Relaxed structures from a DFT study of MoOCl2 adsorbed on Si-terminated Mo3Si(110)

They can include metastable forms and reference structures, such as a clean host or a free molecule. Learned potentials proposed many of the starting structures, and made any amorphous part.

A slab (Cl2Mo49OSi24), relaxed in rev-vdW-DF2 with the first 32 atoms held:
76
Lattice="11.9807 0 0 -3.9936 11.2955 0 0 0 22.5" pbc="T T F"
Si 5.99 0 6
Si 9.984 1.412 6
Si 1.997 2.824 6
Si 5.99 4.236 6
Si -1.997 5.648 6
Si 1.997 7.06 6
Si 5.99 8.472 6
Si -1.997 9.884 6
Mo 0.499 0.706 6.865
Mo 3.494 0.706 6.865
Mo -0.499 3.53 6.865
Mo 8.486 3.53 6.865
Mo 4.493 6.354 6.865
Mo 7.488 6.354 6.865
Mo 0.499 9.178 6.865
Mo 3.494 9.178 6.865
Mo 7.987 0.706 7.729
Mo 5.99 2.118 7.729
Mo 3.994 3.53 7.729
Mo 1.997 4.942 7.729
Mo 0 6.354 7.729
Mo -1.997 7.766 7.729
Mo 7.987 9.178 7.729
Mo 5.99 10.589 7.729
Mo 1.498 2.118 8.594
Mo 10.483 2.118 8.594
Mo 6.489 4.942 8.594
Mo 9.485 4.942 8.594
Mo 2.496 7.766 8.594
Mo 5.491 7.766 8.594
Mo -1.498 10.589 8.594
Mo 1.498 10.589 8.594
Si 0.005 0 9.422
Si 3.986 1.396 9.436
Si 7.977 2.821 9.44
Si -0.005 4.224 9.438
Si 4.007 5.643 9.447
Si 7.982 7.035 9.448
Si -0.006 8.482 9.433
Si 3.989 9.882 9.441
Mo 9.418 0.634 10.347
Mo 6.541 0.8 10.326
Mo 5.446 3.434 10.317
Mo 1.471 6.3 10.277
Mo -2.566 9.079 10.314
Mo 6.562 9.249 10.315
Mo 2.516 3.601 10.36
Mo -1.433 6.397 10.361
Mo 1.992 0.674 11.135
Mo -0.001 2.09 11.097
Mo 9.952 3.489 11.115
Mo 7.973 4.919 11.182
Mo 5.994 6.361 11.162
Mo 3.994 7.771 11.156
Mo 2.004 9.194 11.152
Mo 0.005 10.585 11.152
Mo -0.426 7.871 12.042
Mo 4.403 2.05 12.092
Mo 0.424 4.871 12.061
Mo 3.504 5.023 12.087
Mo 8.464 7.695 12.142
Mo 4.426 10.501 12.07
Mo 7.538 10.632 12.097
Mo 7.563 2.296 12.226
Si 6.033 0.096 12.69
Si 9.954 1.333 12.743
Si 5.875 4.195 12.69
Si 1.935 7.007 12.693
Si 6.039 8.534 12.692
Si -2.042 9.817 12.691
Si 1.945 2.837 12.781
Si 9.957 5.693 12.769
Mo -0.408 2.909 13.718
O -0.936 4.842 13.823
Cl 8.043 2.487 14.619
Cl 0.08 1.797 15.655

A slab (Cl2Mo49OSi24), relaxed in rev-vdW-DF2 with the first 32 atoms held:
76
Lattice="11.9807 0 0 -3.9936 11.2955 0 0 0 22.5" pbc="T T F"
Si 5.99 0 6
Si 9.984 1.412 6
Si 1.997 2.824 6
Si 5.99 4.236 6
Si -1.997 5.648 6
Si 1.997 7.06 6
Si 5.99 8.472 6
Si -1.997 9.884 6
Mo 0.499 0.706 6.865
Mo 3.494 0.706 6.865
Mo -0.499 3.53 6.865
Mo 8.486 3.53 6.865
Mo 4.493 6.354 6.865
Mo 7.488 6.354 6.865
Mo 0.499 9.178 6.865
Mo 3.494 9.178 6.865
Mo 7.987 0.706 7.729
Mo 5.99 2.118 7.729
Mo 3.994 3.53 7.729
Mo 1.997 4.942 7.729
Mo 0 6.354 7.729
Mo -1.997 7.766 7.729
Mo 7.987 9.178 7.729
Mo 5.99 10.589 7.729
Mo 1.498 2.118 8.594
Mo 10.483 2.118 8.594
Mo 6.489 4.942 8.594
Mo 9.485 4.942 8.594
Mo 2.496 7.766 8.594
Mo 5.491 7.766 8.594
Mo -1.498 10.589 8.594
Mo 1.498 10.589 8.594
Si 11.972 0.005 9.437
Si 3.995 1.403 9.442
Si 7.99 2.804 9.418
Si -0.009 4.227 9.427
Si 3.999 5.66 9.444
Si 7.988 7.049 9.44
Si 0.01 8.473 9.448
Si 3.981 9.864 9.454
Mo 9.398 0.622 10.313
Mo 6.559 0.789 10.332
Mo 5.459 3.429 10.341
Mo 2.541 3.616 10.309
Mo 1.43 6.274 10.312
Mo -2.527 9.118 10.287
Mo -1.479 6.42 10.363
Mo 6.559 9.219 10.365
Mo 0.01 2.115 11.146
Mo 9.988 3.506 11.114
Mo 7.988 4.904 11.059
Mo 5.978 6.315 11.121
Mo 2.011 0.716 11.153
Mo 3.99 7.749 11.185
Mo 1.998 9.187 11.174
Mo 0.009 10.593 11.168
Mo 7.567 10.68 12.049
Mo 4.427 2.035 12.089
Mo 0.398 4.889 12.094
Mo 3.474 5.005 12.094
Mo 8.416 7.655 12.103
Mo -0.488 7.838 12.085
Mo 4.465 10.529 12.131
Mo 7.627 2.319 12.208
Si 6.072 0.113 12.71
Si 9.972 1.335 12.669
Si 2.019 2.904 12.683
Si 5.823 4.209 12.729
Si 1.91 7.005 12.694
Si -2.058 9.814 12.698
Si 9.915 5.627 12.798
Si 5.975 8.522 12.777
Mo 7.525 5.596 13.765
O 7.082 7.638 13.763
Cl 8.07 3.174 14.545
Cl 6.541 5.693 15.873

A slab (Cl2Mo49OSi24), relaxed in rev-vdW-DF2 with the first 32 atoms held:
76
Lattice="11.9807 0 0 -3.9936 11.2955 0 0 0 22.5" pbc="T T F"
Si 5.99 0 6
Si 9.984 1.412 6
Si 1.997 2.824 6
Si 5.99 4.236 6
Si -1.997 5.648 6
Si 1.997 7.06 6
Si 5.99 8.472 6
Si -1.997 9.884 6
Mo 0.499 0.706 6.865
Mo 3.494 0.706 6.865
Mo -0.499 3.53 6.865
Mo 8.486 3.53 6.865
Mo 4.493 6.354 6.865
Mo 7.488 6.354 6.865
Mo 0.499 9.178 6.865
Mo 3.494 9.178 6.865
Mo 7.987 0.706 7.729
Mo 5.99 2.118 7.729
Mo 3.994 3.53 7.729
Mo 1.997 4.942 7.729
Mo 0 6.354 7.729
Mo -1.997 7.766 7.729
Mo 7.987 9.178 7.729
Mo 5.99 10.589 7.729
Mo 1.498 2.118 8.594
Mo 10.483 2.118 8.594
Mo 6.489 4.942 8.594
Mo 9.485 4.942 8.594
Mo 2.496 7.766 8.594
Mo 5.491 7.766 8.594
Mo -1.498 10.589 8.594
Mo 1.498 10.589 8.594
Si 3.984 1.403 9.427
Si 7.992 2.836 9.444
Si 0.001 4.225 9.44
Si 4.004 5.649 9.448
Si -0.009 8.476 9.436
Si 3.995 9.875 9.442
Si 7.99 11.276 9.418
Si 7.975 7.04 9.454
Mo 9.452 0.605 10.34
Mo 6.534 0.793 10.309
Mo 5.424 3.45 10.312
Mo 1.467 6.295 10.287
Mo -2.583 9.094 10.313
Mo 6.559 9.261 10.332
Mo 2.515 3.596 10.363
Mo -1.428 6.395 10.365
Mo 2.001 0.682 11.115
Mo 0.001 2.08 11.059
Mo 9.971 3.491 11.122
Mo 0.009 10.587 11.146
Mo 7.983 4.925 11.186
Mo 5.992 6.363 11.174
Mo 4.002 7.769 11.168
Mo 2.011 9.188 11.153
Mo -0.42 7.856 12.048
Mo 4.391 2.066 12.094
Mo 7.466 2.181 12.094
Mo 0.429 4.831 12.102
Mo 3.506 5.015 12.084
Mo 8.458 7.705 12.131
Mo 4.426 10.506 12.089
Mo 7.627 10.79 12.208
Si 6.012 0.08 12.683
Si 9.815 1.383 12.727
Si 5.902 4.181 12.694
Si 1.936 6.99 12.697
Si 6.071 8.584 12.71
Si -2.009 9.807 12.67
Si 1.927 2.804 12.798
Si -2.011 5.698 12.778
Mo -0.469 2.775 13.76
O -0.902 4.816 13.765
Cl 0.08 0.355 14.545
Cl 10.475 2.858 15.846

A slab (Cl2Mo49OSi24), relaxed in rev-vdW-DF2 with the first 32 atoms held:
76
Lattice="11.9807 0 0 -3.9936 11.2955 0 0 0 22.5" pbc="T T F"
Si 5.99 0 6
Si 9.984 1.412 6
Si 1.997 2.824 6
Si 5.99 4.236 6
Si -1.997 5.648 6
Si 1.997 7.06 6
Si 5.99 8.472 6
Si -1.997 9.884 6
Mo 0.499 0.706 6.865
Mo 3.494 0.706 6.865
Mo -0.499 3.53 6.865
Mo 8.486 3.53 6.865
Mo 4.493 6.354 6.865
Mo 7.488 6.354 6.865
Mo 0.499 9.178 6.865
Mo 3.494 9.178 6.865
Mo 7.987 0.706 7.729
Mo 5.99 2.118 7.729
Mo 3.994 3.53 7.729
Mo 1.997 4.942 7.729
Mo 0 6.354 7.729
Mo -1.997 7.766 7.729
Mo 7.987 9.178 7.729
Mo 5.99 10.589 7.729
Mo 1.498 2.118 8.594
Mo 10.483 2.118 8.594
Mo 6.489 4.942 8.594
Mo 9.485 4.942 8.594
Mo 2.496 7.766 8.594
Mo 5.491 7.766 8.594
Mo -1.498 10.589 8.594
Mo 1.498 10.589 8.594
Si 0.002 0.001 9.443
Si 3.991 1.411 9.414
Si 8.001 2.826 9.432
Si -0.019 4.223 9.447
Si 3.989 5.659 9.427
Si 7.978 7.052 9.437
Si 3.992 9.861 9.444
Si -0.002 8.477 9.452
Mo 9.461 0.593 10.325
Mo 6.56 0.787 10.313
Mo 5.426 3.439 10.313
Mo 2.546 3.622 10.314
Mo 1.399 6.288 10.328
Mo -1.463 6.458 10.328
Mo -2.554 9.115 10.309
Mo 6.571 9.259 10.346
Mo 2.009 0.75 11.125
Mo 5.965 6.32 11.142
Mo 0.047 10.622 11.119
Mo -0.018 2.094 11.183
Mo 9.973 3.515 11.155
Mo 7.966 4.909 11.153
Mo 3.969 7.737 11.153
Mo 1.992 9.164 11.175
Mo 4.451 2.06 12.1
Mo 7.531 2.164 12.116
Mo 0.411 4.861 12.1
Mo 3.521 5 12.117
Mo 8.377 7.662 12.133
Mo 4.451 10.484 12.104
Mo -0.446 7.875 12.242
Mo 7.623 10.676 12.294
Si -1.879 9.971 12.601
Si 6.048 0.059 12.687
Si 9.917 1.332 12.702
Si 2.033 2.895 12.686
Si 5.937 4.167 12.693
Si -1.989 5.684 12.678
Si 1.928 6.972 12.706
Si 5.976 8.469 12.682
Mo 8.734 8.78 14.319
O 7.721 10.279 14.328
Cl -0.83 8.189 14.793
Cl 8.26 7.264 16.005

A slab (Cl2Mo49OSi24), relaxed in rev-vdW-DF2 with the first 32 atoms held:
76
Lattice="11.9807 0 0 -3.9936 11.2955 0 0 0 22.5" pbc="T T F"
Si 5.99 0 6
Si 9.984 1.412 6
Si 1.997 2.824 6
Si 5.99 4.236 6
Si -1.997 5.648 6
Si 1.997 7.06 6
Si 5.99 8.472 6
Si -1.997 9.884 6
Mo 0.499 0.706 6.865
Mo 3.494 0.706 6.865
Mo -0.499 3.53 6.865
Mo 8.486 3.53 6.865
Mo 4.493 6.354 6.865
Mo 7.488 6.354 6.865
Mo 0.499 9.178 6.865
Mo 3.494 9.178 6.865
Mo 7.987 0.706 7.729
Mo 5.99 2.118 7.729
Mo 3.994 3.53 7.729
Mo 1.997 4.942 7.729
Mo 0 6.354 7.729
Mo -1.997 7.766 7.729
Mo 7.987 9.178 7.729
Mo 5.99 10.589 7.729
Mo 1.498 2.118 8.594
Mo 10.483 2.118 8.594
Mo 6.489 4.942 8.594
Mo 9.485 4.942 8.594
Mo 2.496 7.766 8.594
Mo 5.491 7.766 8.594
Mo -1.498 10.589 8.594
Mo 1.498 10.589 8.594
Si 3.989 1.392 9.44
Si -0.001 4.233 9.405
Si 4.012 5.643 9.424
Si -0.002 8.481 9.424
Si 3.991 9.88 9.422
Si 7.987 2.827 9.461
Si 7.958 7.052 9.452
Si 7.978 11.29 9.452
Mo 9.429 0.656 10.319
Mo 6.568 0.773 10.339
Mo 5.455 3.431 10.321
Mo 2.566 3.613 10.318
Mo 1.428 6.255 10.312
Mo -1.447 6.443 10.314
Mo -2.585 9.106 10.319
Mo 6.515 9.278 10.377
Mo 0.05 2.165 11.126
Mo 10.006 3.582 11.125
Mo 3.962 7.705 11.102
Mo 1.973 9.138 11.139
Mo 1.99 0.694 11.167
Mo 7.983 4.933 11.184
Mo 5.976 6.332 11.187
Mo -0.015 10.57 11.151
Mo 4.448 2.017 12.088
Mo 0.466 4.887 12.107
Mo 3.546 4.989 12.12
Mo 8.417 7.684 12.111
Mo -0.458 7.822 12.103
Mo 4.348 10.438 12.081
Mo 7.577 10.747 12.216
Mo 7.603 2.119 12.285
Si 10.096 1.548 12.624
Si 5.991 0.016 12.695
Si 2.06 2.883 12.691
Si 5.952 4.112 12.697
Si -1.952 5.72 12.692
Si 1.961 6.988 12.686
Si -2.04 9.795 12.687
Si 6.038 8.453 12.75
O 5.059 9.368 13.84
Mo 9.067 0.103 14.218
Cl 7.371 10.901 14.791
Cl 7.794 1.927 14.991
